Relaxed structures: InSnTe

In InSnTe, every Sn atom was replaced by Ge or Pb. Each began in the structure of InSnTe, and the atoms and the lattice relaxed within its symmetry.

InSnTe (R-3m), relaxed in r2SCAN+rVV10 (our DFT code):
{"group": "R-3m", "cell": {"a": 4.45, "c": 37.615}, "sites": [["In", "6c", 0, 0, 0.2455], ["Sn", "6c", 0, 0, 0.3197], ["Te", "6c", 0, 0, 0.1224]]}

InSnTe (R-3m), relaxed in rVV10 (our DFT code):
{"group": "R-3m", "cell": {"a": 4.552, "c": 37.689}, "sites": [["In", "6c", 0, 0, 0.2439], ["Sn", "6c", 0, 0, 0.3196], ["Te", "6c", 0, 0, 0.1244]]}

InSnTe (R-3m), relaxed in vdW-DF2 (VASP):
{"group": "R-3m", "cell": {"a": 4.697, "c": 39.027}, "sites": [["In", "6c", 0, 0, 0.2447], ["Sn", "6c", 0, 0, 0.3202], ["Te", "6c", 0, 0, 0.1223]]}

InSnTe (R-3m), relaxed in LDA (CP2K):
{"group": "R-3m", "cell": {"a": 4.393, "c": 36.884}, "sites": [["In", "6c", 0, 0, 0.2452], ["Sn", "6c", 0, 0, 0.3199], ["Te", "6c", 0, 0, 0.1236]]}

InGeTe (R-3m), relaxed in r2SCAN+rVV10 (our DFT code):
{"group": "R-3m", "cell": {"a": 4.19, "c": 36.821}, "sites": [["Ge", "6c", 0, 0, 0.323], ["In", "6c", 0, 0, 0.2518], ["Te", "6c", 0, 0, 0.1206]]}

InGeTe (R-3m), relaxed in LDA (CP2K):
{"group": "R-3m", "cell": {"a": 4.15, "c": 36.185}, "sites": [["Ge", "6c", 0, 0, 0.323], ["In", "6c", 0, 0, 0.2513], ["Te", "6c", 0, 0, 0.1219]]}

InPbTe (R-3m), unstable to distortion according to a learned potential, relaxed in r2SCAN+rVV10 (our DFT code):
{"group": "R-3m", "cell": {"a": 4.516, "c": 38.287}, "sites": [["In", "6c", 0, 0, 0.2421], ["Pb", "6c", 0, 0, 0.317], ["Te", "6c", 0, 0, 0.1242]]}

InPbTe (R-3m), unstable to distortion according to a learned potential, relaxed in rVV10 (our DFT code):
{"group": "R-3m", "cell": {"a": 4.608, "c": 38.707}, "sites": [["In", "6c", 0, 0, 0.2399], ["Pb", "6c", 0, 0, 0.3162], ["Te", "6c", 0, 0, 0.1268]]}

InPbTe (R-3m), unstable to distortion according to a learned potential, relaxed in vdW-DF2 (VASP):
{"group": "R-3m", "cell": {"a": 4.787, "c": 39.976}, "sites": [["In", "6c", 0, 0, 0.2405], ["Pb", "6c", 0, 0, 0.3171], ["Te", "6c", 0, 0, 0.1248]]}

InPbTe (R-3m), unstable to distortion according to a learned potential, relaxed in LDA (CP2K):
{"group": "R-3m", "cell": {"a": 4.455, "c": 37.146}, "sites": [["In", "6c", 0, 0, 0.2428], ["Pb", "6c", 0, 0, 0.3184], ["Te", "6c", 0, 0, 0.1249]]}

InGeTe (R-3m), held on the lattice of InSnTe, relaxed in r2SCAN+rVV10 (our DFT code):
{"group": "R-3m", "cell": {"a": 4.452, "c": 37.58}, "sites": [["Ge", "6c", 0, 0, 0.324], ["In", "6c", 0, 0, 0.2536], ["Te", "6c", 0, 0, 0.1145]]}

InGeTe (R-3m), held on the lattice of InSnTe, relaxed in rVV10 (our DFT code):
{"group": "R-3m", "cell": {"a": 4.555, "c": 37.669}, "sites": [["Ge", "6c", 0, 0, 0.324], ["In", "6c", 0, 0, 0.2516], ["Te", "6c", 0, 0, 0.1171]]}

InGeTe (R-3m), held on the lattice of InSnTe, relaxed in vdW-DF2 (VASP):
{"group": "R-3m", "cell": {"a": 4.697, "c": 39.022}, "sites": [["Ge", "6c", 0, 0, 0.3242], ["In", "6c", 0, 0, 0.2524], ["Te", "6c", 0, 0, 0.1152]]}

InGeTe (R-3m), held on the lattice of InSnTe, relaxed in LDA (CP2K):
{"group": "R-3m", "cell": {"a": 4.396, "c": 36.835}, "sites": [["Ge", "6c", 0, 0, 0.324], ["In", "6c", 0, 0, 0.2528], ["Te", "6c", 0, 0, 0.1162]]}
